Relaxed structures from a DFT study of Ag at the Σ13 (320)[001] symmetric tilt grain boundary in fcc Cu

They can include metastable forms and reference structures, such as a clean host or a free molecule. Learned potentials proposed many of the starting structures, and made any amorphous part.

A periodic cell (AgCu149), relaxed in r2SCAN with the first 24 atoms held:
150
Lattice="5.3635 6.4461 0 -5.3635 6.4461 0 0 0 25.2424" pbc="T T T"
Cu -1.787 2.502 0
Cu 1.788 2.502 0
Cu -3.575 6.273 0
Cu 0 6.273 0
Cu 3.576 6.273 0
Cu 0 8.948 0
Cu -1.787 4.928 1.133
Cu 1.788 4.928 1.133
Cu 0 11.374 1.133
Cu 0 1.008 1.271
Cu -1.787 7.453 1.271
Cu 1.788 7.454 1.271
Cu 0 3.432 1.736
Cu -1.787 9.878 1.736
Cu 1.788 9.878 1.736
Cu 0 3.432 23.506
Cu -1.787 9.878 23.506
Cu 1.788 9.878 23.506
Cu 0 1.008 23.971
Cu -1.787 7.453 23.971
Cu 1.788 7.454 23.971
Cu -1.787 4.928 24.109
Cu 1.788 4.928 24.109
Cu 0 11.374 24.109
Cu -3.576 5.951 2.447
Cu 0.001 5.951 2.447
Cu 3.575 5.951 2.447
Cu -3.576 8.449 2.711
Cu 0 8.45 2.711
Cu 3.575 8.449 2.712
Cu -1.786 4.425 3.434
Cu 1.788 4.425 3.435
Cu -0.001 10.871 3.433
Cu -0.001 0.507 3.808
Cu -1.787 6.953 3.808
Cu 1.788 6.954 3.81
Cu 0.001 2.955 4.276
Cu -1.789 9.401 4.276
Cu 1.787 9.403 4.275
Cu -3.575 5.437 4.873
Cu 0.003 5.438 4.876
Cu 3.574 5.438 4.876
Cu -3.576 7.931 5.251
Cu -0.001 7.933 5.252
Cu 3.575 7.933 5.252
Cu -1.784 3.943 5.844
Cu 1.788 3.943 5.85
Cu -0.003 10.389 5.844
Cu -1.786 6.43 6.297
Cu 1.788 6.432 6.301
Cu -0.002 12.877 6.298
Cu 1.787 8.918 6.748
Cu 0.003 2.469 6.751
Cu -1.791 8.915 6.751
Cu -3.576 4.929 7.335
Cu 0.005 4.93 7.347
Cu 3.572 4.93 7.347
Cu -3.577 7.42 7.725
Cu -0.001 7.424 7.725
Cu 3.575 7.424 7.725
Cu -1.782 3.459 8.306
Cu 1.788 3.456 8.326
Cu -0.005 9.905 8.306
Cu -1.787 5.909 8.785
Cu 1.788 5.909 8.796
Cu -0.001 12.355 8.785
Cu 0.004 1.984 9.17
Cu -1.793 8.431 9.17
Cu 1.788 8.437 9.168
Cu -3.576 4.43 9.847
Cu 0.01 4.41 9.886
Cu 3.565 4.411 9.886
Cu -3.576 6.915 10.167
Cu -0.002 6.902 10.157
Cu 3.578 6.903 10.157
Cu -1.781 2.974 10.8
Cu -0.007 9.42 10.8
Cu 1.787 2.976 10.884
Cu -1.769 5.43 11.321
Cu -0.019 11.876 11.32
Cu 1.787 5.388 11.351
Cu -0.015 1.498 11.487
Cu -1.774 7.944 11.487
Cu 1.787 7.887 11.473
Cu -0.024 3.904 12.622
Cu -3.575 6.644 12.623
Cu 0.002 6.576 12.623
Cu 3.574 6.576 12.623
Ag 1.787 10.326 12.622
Cu -1.765 10.351 12.622
Cu -0.014 1.497 13.759
Cu -1.773 7.944 13.759
Cu 1.788 7.886 13.772
Cu -1.769 5.43 13.925
Cu 1.788 5.387 13.894
Cu -0.019 11.876 13.925
Cu -1.78 2.974 14.444
Cu 1.788 2.975 14.36
Cu -0.006 9.42 14.444
Cu -3.575 6.915 15.078
Cu -0.002 6.902 15.088
Cu 3.578 6.902 15.088
Cu -3.576 4.429 15.397
Cu 0.01 4.41 15.358
Cu 3.566 4.409 15.358
Cu 0.005 1.983 16.075
Cu -1.792 8.429 16.075
Cu 1.788 8.436 16.077
Cu 1.788 5.908 16.449
Cu -1.787 5.908 16.459
Cu -0.001 12.354 16.459
Cu -1.782 3.458 16.938
Cu 1.788 3.455 16.917
Cu -0.006 9.905 16.938
Cu -3.575 7.42 17.519
Cu 0.001 7.423 17.519
Cu 3.576 7.423 17.519
Cu -3.576 4.929 17.909
Cu 0.004 4.929 17.896
Cu 3.571 4.929 17.896
Cu 0.004 2.469 18.493
Cu -1.791 8.915 18.493
Cu 1.788 8.917 18.496
Cu -1.786 6.43 18.946
Cu 1.788 6.432 18.942
Cu -0.002 12.876 18.946
Cu -1.784 3.943 19.399
Cu 1.788 3.942 19.394
Cu -0.003 10.389 19.399
Cu -3.575 7.931 19.993
Cu 0.001 7.933 19.992
Cu 3.577 7.933 19.992
Cu -3.576 5.437 20.369
Cu 0.002 5.438 20.367
Cu 3.574 5.438 20.367
Cu 0.002 2.955 20.967
Cu -1.788 9.401 20.967
Cu 1.788 9.403 20.968
Cu 0 0.507 21.434
Cu -1.787 6.953 21.435
Cu 1.788 6.954 21.433
Cu -1.786 4.426 21.809
Cu 1.788 4.425 21.808
Cu -0.001 10.872 21.809
Cu -3.575 8.449 22.532
Cu 0 8.449 22.532
Cu 3.576 8.449 22.531
Cu -3.576 5.951 22.796
Cu 0.001 5.952 22.795
Cu 3.575 5.952 22.795

A periodic cell (AgCu149), relaxed in r2SCAN with the first 24 atoms held:
150
Lattice="5.3635 6.4461 0 -5.3635 6.4461 0 0 0 25.2424" pbc="T T T"
Cu -1.787 2.502 0
Cu 1.788 2.502 0
Cu -3.575 6.273 0
Cu 0 6.273 0
Cu 3.576 6.273 0
Cu 0 8.948 0
Cu -1.787 4.928 1.133
Cu 1.788 4.928 1.133
Cu 0 11.374 1.133
Cu 0 1.008 1.271
Cu -1.787 7.453 1.271
Cu 1.788 7.454 1.271
Cu 0 3.432 1.736
Cu -1.787 9.878 1.736
Cu 1.788 9.878 1.736
Cu 0 3.432 23.506
Cu -1.787 9.878 23.506
Cu 1.788 9.878 23.506
Cu 0 1.008 23.971
Cu -1.787 7.453 23.971
Cu 1.788 7.454 23.971
Cu -1.787 4.928 24.109
Cu 1.788 4.928 24.109
Cu 0 11.374 24.109
Cu 0 5.949 2.449
Cu 3.575 5.95 2.448
Cu -3.575 5.95 2.448
Cu -3.574 8.447 2.712
Cu 0 8.447 2.714
Cu 3.574 8.447 2.713
Cu -1.788 4.421 3.436
Cu 1.788 4.421 3.436
Cu 0 10.869 3.437
Cu 0 0.504 3.808
Cu -1.786 6.949 3.812
Cu 1.786 6.949 3.812
Cu 0 2.951 4.277
Cu -1.787 9.398 4.281
Cu 1.786 9.398 4.281
Cu -3.573 5.433 4.877
Cu 0.001 5.431 4.88
Cu 3.574 5.433 4.877
Cu -3.574 7.927 5.251
Cu -0.001 7.926 5.258
Cu 3.573 7.927 5.252
Cu -1.786 3.935 5.852
Cu 1.786 3.936 5.852
Cu 0 10.383 5.853
Cu -1.785 6.423 6.305
Cu 1.785 6.423 6.305
Cu 0 12.871 6.292
Cu 0 2.465 6.752
Cu -1.787 8.908 6.758
Cu 1.786 8.908 6.758
Cu -3.572 4.918 7.343
Cu 3.572 4.918 7.343
Cu 0 4.922 7.359
Cu -3.579 7.414 7.72
Cu -0.001 7.415 7.739
Cu 3.577 7.414 7.72
Cu -1.787 3.45 8.326
Cu 1.788 3.45 8.326
Cu 0 9.886 8.329
Cu -1.793 5.902 8.803
Cu 1.792 5.902 8.803
Cu 0 12.333 8.766
Cu 0 1.981 9.169
Cu -1.8 8.418 9.179
Cu 1.799 8.418 9.179
Cu -3.567 4.426 9.869
Cu 0 4.385 9.902
Cu 3.567 4.426 9.869
Cu -3.619 6.895 10.146
Cu 3.619 6.896 10.146
Cu 0 6.864 10.165
Cu -1.812 2.975 10.866
Cu 1.812 2.975 10.866
Ag 0 9.414 11.122
Cu 0 11.938 11.339
Cu -1.785 5.369 11.359
Cu 1.785 5.368 11.359
Cu 0 1.536 11.499
Cu -1.875 7.81 11.474
Cu 1.874 7.81 11.474
Cu 0 3.917 12.631
Cu -3.591 6.573 12.642
Cu 0 6.616 12.618
Cu 3.592 6.573 12.641
Cu -1.895 10.405 12.715
Cu 1.895 10.405 12.714
Cu -1.797 7.986 13.741
Cu 1.798 7.986 13.741
Cu 0 1.487 13.766
Cu -1.76 5.452 13.915
Cu 1.761 5.452 13.915
Cu 0 11.859 13.907
Cu -1.758 3.01 14.394
Cu 1.759 3.01 14.395
Cu 0.001 9.46 14.366
Cu -3.566 6.934 15.081
Cu 3.567 6.934 15.082
Cu 0.001 6.955 15.071
Cu -3.563 4.438 15.352
Cu 3.563 4.438 15.353
Cu 0 4.451 15.374
Cu 0 2.01 16.073
Cu -1.79 8.461 16.061
Cu 1.791 8.461 16.061
Cu 0 12.377 16.44
Cu -1.782 5.936 16.453
Cu 1.782 5.936 16.453
Cu -1.786 3.48 16.923
Cu 1.786 3.48 16.924
Cu 0 9.927 16.907
Cu -3.574 7.443 17.513
Cu 0.001 7.447 17.512
Cu 3.575 7.443 17.514
Cu -3.576 4.948 17.887
Cu 0 4.949 17.9
Cu 3.576 4.948 17.887
Cu 0 2.487 18.491
Cu -1.786 8.935 18.484
Cu 1.788 8.935 18.485
Cu 0 0 18.936
Cu -1.787 6.448 18.941
Cu 1.788 6.447 18.941
Cu -1.79 3.958 19.392
Cu 1.79 3.958 19.392
Cu 0 10.404 19.386
Cu -3.574 7.945 19.988
Cu 0.001 7.946 19.988
Cu 3.576 7.945 19.988
Cu -3.577 5.449 20.362
Cu 0 5.449 20.366
Cu 3.577 5.449 20.362
Cu 0 2.966 20.964
Cu -1.787 9.411 20.962
Cu 1.788 9.411 20.962
Cu 0 0.515 21.43
Cu -1.788 6.961 21.432
Cu 1.788 6.961 21.432
Cu -1.789 4.432 21.806
Cu 1.789 4.432 21.806
Cu 0 10.878 21.804
Cu -3.575 8.454 22.529
Cu 0.001 8.454 22.529
Cu 3.576 8.454 22.529
Cu -3.576 5.955 22.794
Cu 0 5.955 22.794
Cu 3.576 5.955 22.793

A periodic cell (AgCu150), relaxed in r2SCAN with the first 24 atoms held:
151
Lattice="5.3635 6.4461 0 -5.3635 6.4461 0 0 0 25.2424" pbc="T T T"
Cu -1.787 2.502 0
Cu 1.788 2.502 0
Cu -3.575 6.273 0
Cu 0 6.273 0
Cu 3.576 6.273 0
Cu 0 8.948 0
Cu -1.787 4.928 1.133
Cu 1.788 4.928 1.133
Cu 0 11.374 1.133
Cu 0 1.008 1.271
Cu -1.787 7.453 1.271
Cu 1.788 7.454 1.271
Cu 0 3.432 1.736
Cu -1.787 9.878 1.736
Cu 1.788 9.878 1.736
Cu 0 3.432 23.506
Cu -1.787 9.878 23.506
Cu 1.788 9.878 23.506
Cu 0 1.008 23.971
Cu -1.787 7.453 23.971
Cu 1.788 7.454 23.971
Cu -1.787 4.928 24.109
Cu 1.788 4.928 24.109
Cu 0 11.374 24.109
Cu -0.002 5.947 2.437
Cu 3.577 5.948 2.437
Cu -3.575 5.95 2.437
Cu -3.576 8.444 2.7
Cu 0.002 8.443 2.698
Cu 3.574 8.442 2.698
Cu -1.792 4.416 3.42
Cu 1.786 4.414 3.408
Cu 0.006 10.863 3.418
Cu 0 0.497 3.793
Cu -1.787 6.944 3.794
Cu 1.786 6.935 3.793
Cu -0.008 2.94 4.25
Cu -1.782 9.388 4.248
Cu 1.788 9.384 4.255
Cu 3.581 5.419 4.847
Cu -3.573 5.429 4.85
Cu -0.007 5.419 4.85
Cu -3.576 7.918 5.229
Cu 0.008 7.908 5.228
Cu 3.567 7.906 5.226
Cu -1.8 3.921 5.816
Cu 1.785 3.924 5.776
Cu 0.014 10.369 5.811
Cu -1.787 6.414 6.276
Cu 1.786 6.389 6.275
Cu 0.001 12.858 6.27
Cu -0.024 2.44 6.702
Cu -1.767 8.89 6.699
Cu 1.789 8.882 6.723
Cu -3.572 4.917 7.302
Cu -0.022 4.899 7.305
Cu 3.592 4.901 7.292
Cu -3.576 7.407 7.699
Cu 0.02 7.377 7.698
Cu 3.553 7.374 7.697
Cu 1.785 3.433 8.139
Cu -1.816 3.424 8.276
Cu 0.031 9.875 8.256
Cu 0.006 12.336 8.747
Cu 1.782 5.834 8.775
Cu -1.795 5.886 8.761
Cu -0.052 1.942 9.105
Cu -1.737 8.391 9.102
Cu 1.791 8.374 9.154
Cu -3.569 4.403 9.817
Cu -0.066 4.372 9.834
Cu 3.628 4.395 9.791
Cu 0.004 6.837 10.146
Cu 3.559 6.85 10.149
Cu -3.577 6.892 10.135
Cu 1.794 2.942 10.417
Cu 0.066 9.375 10.743
Cu -1.862 2.939 10.827
Cu 1.762 5.285 11.331
Cu -1.833 5.372 11.319
Cu 0.063 11.871 11.269
Cu -0.048 1.484 11.445
Cu -1.761 7.887 11.444
Cu 1.767 7.836 11.485
Cu 1.736 2.53 12.622
Cu -0.233 3.917 12.621
Cu -3.579 6.521 12.623
Cu -0.018 6.503 12.622
Cu 3.579 6.576 12.622
Cu 1.756 10.303 12.622
Ag -1.548 10.353 12.623
Cu -0.046 1.484 13.801
Cu 1.768 7.836 13.76
Cu -1.76 7.887 13.8
Cu 1.763 5.284 13.913
Cu -1.833 5.372 13.926
Cu 0.063 11.871 13.975
Cu -1.861 2.938 14.417
Cu 0.068 9.374 14.502
Cu 1.797 2.942 14.828
Cu 0.004 6.836 15.098
Cu 3.559 6.849 15.095
Cu -3.575 6.892 15.11
Cu -3.569 4.403 15.427
Cu -0.066 4.371 15.408
Cu 3.629 4.395 15.453
Cu -0.05 1.942 16.14
Cu -1.735 8.39 16.142
Cu 1.791 8.373 16.09
Cu 1.782 5.833 16.468
Cu -1.794 5.885 16.483
Cu 0.007 12.336 16.497
Cu -1.816 3.423 16.968
Cu 0.032 9.874 16.988
Cu 1.786 3.432 17.105
Cu -3.574 7.406 17.545
Cu 0.021 7.376 17.546
Cu 3.555 7.374 17.547
Cu -3.572 4.917 17.941
Cu -0.022 4.898 17.937
Cu 3.592 4.901 17.951
Cu -0.023 2.44 18.542
Cu -1.766 8.889 18.545
Cu 1.791 8.881 18.521
Cu -1.786 6.413 18.968
Cu 1.786 6.388 18.968
Cu 0.001 12.858 18.973
Cu -1.8 3.921 19.427
Cu 0.015 10.368 19.433
Cu 1.785 3.923 19.468
Cu -3.575 7.917 20.015
Cu 0.009 7.908 20.016
Cu 3.568 7.906 20.017
Cu -3.574 5.429 20.393
Cu -0.007 5.419 20.392
Cu 3.581 5.419 20.395
Cu -0.007 2.94 20.994
Cu -1.781 9.388 20.995
Cu 1.789 9.384 20.988
Cu -1.787 6.943 21.448
Cu 1.787 6.935 21.449
Cu 0 0.497 21.45
Cu -1.792 4.416 21.823
Cu 1.786 4.415 21.834
Cu 0.006 10.863 21.824
Cu -3.575 8.443 22.543
Cu 0.002 8.443 22.545
Cu 3.574 8.442 22.545
Cu -0.001 5.948 22.805
Cu 3.577 5.948 22.806
Cu -3.575 5.951 22.806

A periodic cell (Cu150), relaxed in r2SCAN with the first 24 atoms held:
150
Lattice="5.3635 6.4461 0 -5.3635 6.4461 0 0 0 25.2424" pbc="T T T"
Cu -1.787 2.502 0
Cu 1.788 2.502 0
Cu -3.575 6.273 0
Cu 0 6.273 0
Cu 3.576 6.273 0
Cu 0 8.948 0
Cu -1.787 4.928 1.133
Cu 1.788 4.928 1.133
Cu 0 11.374 1.133
Cu 0 1.008 1.271
Cu -1.787 7.453 1.271
Cu 1.788 7.454 1.271
Cu 0 3.432 1.736
Cu -1.787 9.878 1.736
Cu 1.788 9.878 1.736
Cu 0 3.432 23.506
Cu -1.787 9.878 23.506
Cu 1.788 9.878 23.506
Cu 0 1.008 23.971
Cu -1.787 7.453 23.971
Cu 1.788 7.454 23.971
Cu -1.787 4.928 24.109
Cu 1.788 4.928 24.109
Cu 0 11.374 24.109
Cu -3.577 5.951 2.451
Cu -0.001 5.951 2.451
Cu 3.575 5.951 2.451
Cu -3.576 8.449 2.716
Cu -0.001 8.449 2.716
Cu 3.575 8.449 2.717
Cu -1.79 4.426 3.44
Cu 1.786 4.426 3.44
Cu -0.002 10.872 3.44
Cu -0.002 0.507 3.816
Cu -1.79 6.954 3.816
Cu 1.786 6.954 3.816
Cu -0.002 2.957 4.284
Cu -1.79 9.403 4.284
Cu 1.785 9.403 4.284
Cu -3.578 5.438 4.885
Cu -0.002 5.438 4.885
Cu 3.574 5.438 4.885
Cu -3.579 7.934 5.261
Cu -0.003 7.934 5.261
Cu 3.573 7.934 5.261
Cu -1.791 3.945 5.86
Cu 1.785 3.945 5.86
Cu -0.003 10.391 5.86
Cu -1.791 6.432 6.311
Cu 1.784 6.432 6.311
Cu -0.004 12.878 6.311
Cu -0.004 2.473 6.763
Cu -1.792 8.919 6.762
Cu 1.784 8.919 6.762
Cu -3.579 4.93 7.362
Cu -0.004 4.93 7.361
Cu 3.572 4.93 7.362
Cu -3.581 7.426 7.737
Cu -0.005 7.426 7.737
Cu 3.571 7.426 7.737
Cu -1.792 3.461 8.338
Cu 1.784 3.461 8.339
Cu -0.004 9.908 8.339
Cu -1.792 5.911 8.807
Cu 1.783 5.911 8.807
Cu -0.005 12.357 8.807
Cu -0.005 1.993 9.183
Cu -1.793 8.439 9.183
Cu 1.783 8.439 9.183
Cu -3.581 4.416 9.906
Cu -0.005 4.416 9.905
Cu 3.57 4.416 9.906
Cu -3.581 6.915 10.171
Cu -0.005 6.915 10.171
Cu 3.57 6.915 10.171
Cu -1.793 2.99 10.886
Cu 1.782 2.99 10.888
Cu -0.005 9.435 10.886
Cu -1.793 5.413 11.352
Cu 1.782 5.413 11.352
Cu -0.006 11.858 11.352
Cu -0.006 1.491 11.49
Cu -1.794 7.939 11.49
Cu 1.783 7.938 11.49
Cu -0.005 3.916 12.622
Cu -3.581 6.593 12.623
Cu -0.005 6.593 12.623
Cu 3.57 6.591 12.623
Cu -1.795 10.361 12.622
Cu 1.783 10.362 12.622
Cu -0.005 1.491 13.756
Cu -1.793 7.938 13.756
Cu 1.784 7.938 13.756
Cu -1.793 5.412 13.893
Cu 1.782 5.412 13.894
Cu -0.005 11.858 13.893
Cu -1.792 2.989 14.358
Cu 1.783 2.989 14.357
Cu -0.004 9.435 14.358
Cu -3.58 6.914 15.074
Cu -0.005 6.914 15.074
Cu 3.571 6.913 15.074
Cu -3.58 4.415 15.338
Cu -0.005 4.415 15.338
Cu 3.57 4.415 15.338
Cu -0.004 1.992 16.062
Cu -1.792 8.438 16.062
Cu 1.784 8.438 16.062
Cu -1.792 5.91 16.438
Cu 1.783 5.91 16.438
Cu -0.004 12.356 16.438
Cu -1.792 3.461 16.905
Cu 1.783 3.461 16.905
Cu -0.005 9.907 16.905
Cu -3.579 7.425 17.507
Cu -0.004 7.425 17.508
Cu 3.572 7.425 17.507
Cu -3.58 4.929 17.881
Cu -0.004 4.93 17.882
Cu 3.571 4.93 17.881
Cu -0.003 2.473 18.481
Cu -1.791 8.919 18.481
Cu 1.785 8.919 18.481
Cu -1.791 6.431 18.932
Cu 1.785 6.431 18.933
Cu -0.003 12.877 18.932
Cu -1.791 3.944 19.384
Cu 1.785 3.944 19.384
Cu -0.003 10.39 19.384
Cu -3.577 7.933 19.983
Cu -0.002 7.933 19.983
Cu 3.574 7.933 19.983
Cu -3.578 5.438 20.357
Cu -0.003 5.438 20.357
Cu 3.573 5.438 20.357
Cu -0.002 2.957 20.96
Cu -1.789 9.403 20.96
Cu 1.786 9.403 20.959
Cu -0.002 0.507 21.427
Cu -1.789 6.953 21.427
Cu 1.786 6.953 21.427
Cu -1.79 4.426 21.803
Cu 1.786 4.426 21.803
Cu -0.002 10.872 21.803
Cu -3.576 8.449 22.527
Cu 0 8.449 22.526
Cu 3.575 8.449 22.526
Cu -3.577 5.951 22.791
Cu -0.001 5.951 22.791
Cu 3.575 5.951 22.791

A periodic cell (AgCu149), relaxed in r2SCAN with the first 24 atoms held:
150
Lattice="5.3635 6.4461 0 -5.3635 6.4461 0 0 0 25.2424" pbc="T T T"
Cu -1.787 2.502 0
Cu 1.788 2.502 0
Cu -3.575 6.273 0
Cu 0 6.273 0
Cu 3.576 6.273 0
Cu 0 8.948 0
Cu -1.787 4.928 1.133
Cu 1.788 4.928 1.133
Cu 0 11.374 1.133
Cu 0 1.008 1.271
Cu -1.787 7.453 1.271
Cu 1.788 7.454 1.271
Cu 0 3.432 1.736
Cu -1.787 9.878 1.736
Cu 1.788 9.878 1.736
Cu 0 3.432 23.506
Cu -1.787 9.878 23.506
Cu 1.788 9.878 23.506
Cu 0 1.008 23.971
Cu -1.787 7.453 23.971
Cu 1.788 7.454 23.971
Cu -1.787 4.928 24.109
Cu 1.788 4.928 24.109
Cu 0 11.374 24.109
Cu -3.575 5.95 2.446
Cu 0 5.949 2.446
Cu 3.574 5.949 2.446
Cu -3.575 8.446 2.709
Cu 0 8.447 2.711
Cu 3.575 8.446 2.71
Cu -1.786 4.42 3.433
Cu 1.786 4.42 3.433
Cu 0 10.868 3.433
Cu 0 0.501 3.805
Cu -1.786 6.949 3.807
Cu 1.786 6.948 3.808
Cu 0 2.948 4.274
Cu -1.789 9.396 4.275
Cu 1.788 9.396 4.275
Cu -3.57 5.43 4.87
Cu 0.001 5.431 4.875
Cu 3.572 5.43 4.87
Cu -3.575 7.923 5.247
Cu 3.574 7.923 5.248
Cu 0 7.926 5.252
Cu -1.782 3.932 5.845
Cu 1.783 3.932 5.845
Cu 0 10.381 5.841
Cu -1.784 6.421 6.298
Cu 1.784 6.422 6.298
Cu 0 12.866 6.285
Cu -0.001 2.454 6.749
Cu -1.791 8.906 6.747
Cu 1.79 8.906 6.747
Cu -3.567 4.917 7.33
Cu 0 4.917 7.349
Cu 3.568 4.917 7.33
Cu -3.576 7.408 7.719
Cu -0.001 7.41 7.726
Cu 3.574 7.408 7.72
Cu -1.775 3.437 8.315
Cu 1.775 3.437 8.316
Cu 0 9.896 8.302
Cu -1.784 5.893 8.792
Cu 1.784 5.893 8.792
Cu 0 12.354 8.753
Cu 0 1.972 9.176
Cu -1.789 8.413 9.164
Cu 1.789 8.413 9.164
Cu -3.54 4.39 9.827
Cu 3.54 4.39 9.827
Cu 0 4.395 9.909
Cu -3.564 6.926 10.161
Cu 0 6.875 10.167
Cu 3.564 6.926 10.161
Cu 0 9.349 10.782
Cu -1.805 2.989 10.874
Cu 1.805 2.989 10.874
Cu -1.809 5.407 11.355
Cu 1.809 5.408 11.355
Ag 0 11.805 11.395
Cu 0 1.557 11.504
Cu -1.778 7.933 11.492
Cu 1.777 7.933 11.492
Cu 0 3.928 12.631
Cu 0 6.584 12.624
Cu -3.541 6.664 12.665
Cu 3.542 6.664 12.665
Cu -1.86 10.324 12.682
Cu 1.859 10.324 12.682
Cu 0 1.505 13.776
Cu -1.763 7.962 13.77
Cu 1.764 7.962 13.77
Cu -1.781 5.425 13.911
Cu 1.781 5.425 13.911
Cu 0 11.901 13.991
Cu -1.782 2.993 14.389
Cu 1.784 2.993 14.389
Cu 0.001 9.472 14.39
Cu -3.563 6.936 15.104
Cu 0 6.924 15.088
Cu 3.564 6.935 15.104
Cu -3.562 4.433 15.368
Cu 0 4.426 15.359
Cu 3.562 4.433 15.368
Cu 0 2.002 16.083
Cu -1.782 8.453 16.08
Cu 1.783 8.453 16.08
Cu -1.781 5.923 16.458
Cu 1.782 5.923 16.458
Cu 0 12.377 16.474
Cu -1.786 3.47 16.925
Cu 1.786 3.47 16.925
Cu 0 9.926 16.925
Cu -3.57 7.438 17.529
Cu 0.001 7.438 17.522
Cu 3.571 7.439 17.529
Cu -3.572 4.942 17.9
Cu 0 4.939 17.899
Cu 3.571 4.942 17.9
Cu 0.001 2.481 18.498
Cu -1.786 8.93 18.496
Cu 1.787 8.93 18.496
Cu -1.785 6.442 18.948
Cu 1.785 6.441 18.948
Cu 0 12.889 18.951
Cu -1.787 3.952 19.396
Cu 1.787 3.952 19.396
Cu 0 10.401 19.395
Cu -3.573 7.942 19.998
Cu 0.001 7.942 19.995
Cu 3.575 7.942 19.997
Cu -3.574 5.446 20.368
Cu 0 5.444 20.369
Cu 3.575 5.446 20.368
Cu 0.001 2.962 20.969
Cu -1.787 9.409 20.969
Cu 1.788 9.409 20.969
Cu 0 0.513 21.437
Cu -1.787 6.959 21.436
Cu 1.787 6.959 21.436
Cu -1.788 4.43 21.808
Cu 1.788 4.43 21.808
Cu 0 10.877 21.808
Cu -3.575 8.453 22.534
Cu 0 8.453 22.533
Cu 3.576 8.452 22.533
Cu -3.575 5.954 22.796
Cu 0 5.954 22.796
Cu 3.575 5.954 22.796

A periodic cell (AgCu149), relaxed in r2SCAN with the first 24 atoms held:
150
Lattice="5.3635 6.4461 0 -5.3635 6.4461 0 0 0 25.2424" pbc="T T T"
Cu -1.787 2.502 0
Cu 1.788 2.502 0
Cu -3.575 6.273 0
Cu 0 6.273 0
Cu 3.576 6.273 0
Cu 0 8.948 0
Cu -1.787 4.928 1.133
Cu 1.788 4.928 1.133
Cu 0 11.374 1.133
Cu 0 1.008 1.271
Cu -1.787 7.453 1.271
Cu 1.788 7.454 1.271
Cu 0 3.432 1.736
Cu -1.787 9.878 1.736
Cu 1.788 9.878 1.736
Cu 0 3.432 23.506
Cu -1.787 9.878 23.506
Cu 1.788 9.878 23.506
Cu 0 1.008 23.971
Cu -1.787 7.453 23.971
Cu 1.788 7.454 23.971
Cu -1.787 4.928 24.109
Cu 1.788 4.928 24.109
Cu 0 11.374 24.109
Cu -3.576 5.949 2.447
Cu 0.001 5.949 2.448
Cu 3.575 5.949 2.448
Cu -3.576 8.447 2.711
Cu 0 8.447 2.712
Cu 3.575 8.447 2.712
Cu -1.786 4.42 3.435
Cu 1.788 4.421 3.434
Cu -0.002 10.867 3.435
Cu -0.001 0.502 3.808
Cu -1.787 6.948 3.808
Cu 1.788 6.949 3.811
Cu 0.001 2.949 4.278
Cu -1.79 9.396 4.278
Cu 1.787 9.397 4.277
Cu -3.575 5.428 4.872
Cu 0.003 5.431 4.876
Cu 3.574 5.432 4.876
Cu -3.576 7.923 5.251
Cu -0.002 7.926 5.252
Cu 3.576 7.926 5.252
Cu -1.784 3.933 5.849
Cu 1.788 3.933 5.848
Cu -0.004 10.379 5.849
Cu -1.789 6.419 6.295
Cu 1.788 6.424 6.303
Cu 0.001 12.865 6.295
Cu 0.006 2.456 6.755
Cu -1.795 8.902 6.755
Cu 1.787 8.911 6.751
Cu -3.575 4.922 7.335
Cu 0.006 4.916 7.344
Cu 3.569 4.916 7.344
Cu -3.577 7.411 7.726
Cu -0.009 7.409 7.723
Cu 3.583 7.409 7.723
Cu -1.761 3.431 8.314
Cu 1.788 3.447 8.326
Cu -0.026 9.877 8.313
Cu -1.762 5.919 8.786
Cu 1.788 5.891 8.801
Cu -0.026 12.365 8.786
Cu 1.787 8.363 9.141
Cu 0.004 1.989 9.191
Cu -1.792 8.436 9.191
Cu 0.007 4.424 9.887
Cu 3.568 4.423 9.887
Ag -3.576 4.361 9.991
Cu -3.576 6.936 10.149
Cu 0 6.928 10.181
Cu 3.575 6.928 10.181
Cu 1.788 3.016 10.878
Cu -1.67 2.956 10.999
Cu -0.118 9.402 11.001
Cu -1.689 5.413 11.413
Cu 1.788 5.451 11.356
Cu -0.099 11.858 11.414
Cu 0.065 1.447 11.504
Cu -1.854 7.893 11.504
Cu 1.788 8.008 11.479
Cu -3.576 6.517 12.633
Cu 0.023 6.666 12.641
Cu 3.553 6.666 12.641
Cu 0.068 3.936 12.663
Cu -1.857 10.382 12.663
Cu 1.787 10.366 12.718
Cu 0.022 1.502 13.766
Cu -1.809 7.948 13.766
Cu 1.788 7.988 13.766
Cu -1.753 5.431 13.924
Cu 1.788 5.452 13.917
Cu -0.035 11.877 13.924
Cu -1.758 3.007 14.374
Cu 1.789 3.012 14.403
Cu -0.028 9.453 14.373
Cu -3.575 6.917 15.085
Cu 0.003 6.944 15.089
Cu 3.574 6.944 15.089
Cu -3.576 4.427 15.343
Cu 0.013 4.441 15.371
Cu 3.563 4.441 15.371
Cu 0.006 2.007 16.074
Cu -1.793 8.454 16.074
Cu 1.788 8.459 16.076
Cu -1.785 5.927 16.453
Cu 1.788 5.935 16.459
Cu -0.002 12.373 16.453
Cu -1.785 3.477 16.915
Cu 1.788 3.477 16.932
Cu -0.003 9.923 16.915
Cu -3.575 7.438 17.517
Cu -0.001 7.443 17.521
Cu 3.577 7.443 17.521
Cu -3.576 4.942 17.887
Cu 0 4.946 17.899
Cu 3.575 4.946 17.899
Cu 0.001 2.486 18.493
Cu -1.788 8.932 18.493
Cu 1.788 8.933 18.49
Cu -5.362 6.444 18.943
Cu -1.789 6.444 18.943
Cu 1.788 6.446 18.946
Cu -1.788 3.955 19.391
Cu 1.788 3.956 19.397
Cu 0.001 10.401 19.39
Cu -3.575 7.943 19.991
Cu 0 7.944 19.993
Cu 3.577 7.944 19.993
Cu -3.576 5.446 20.363
Cu -0.001 5.448 20.366
Cu 3.577 5.448 20.366
Cu 0 2.964 20.966
Cu -1.787 9.41 20.966
Cu 1.788 9.41 20.965
Cu 0.001 0.514 21.433
Cu -1.788 6.96 21.433
Cu 1.788 6.96 21.434
Cu -1.788 4.431 21.806
Cu 1.788 4.432 21.808
Cu 0.001 10.877 21.806
Cu -3.575 8.453 22.531
Cu 0 8.453 22.531
Cu 3.576 8.453 22.531
Cu -3.576 5.954 22.794
Cu 0 5.954 22.795
Cu 3.576 5.954 22.795
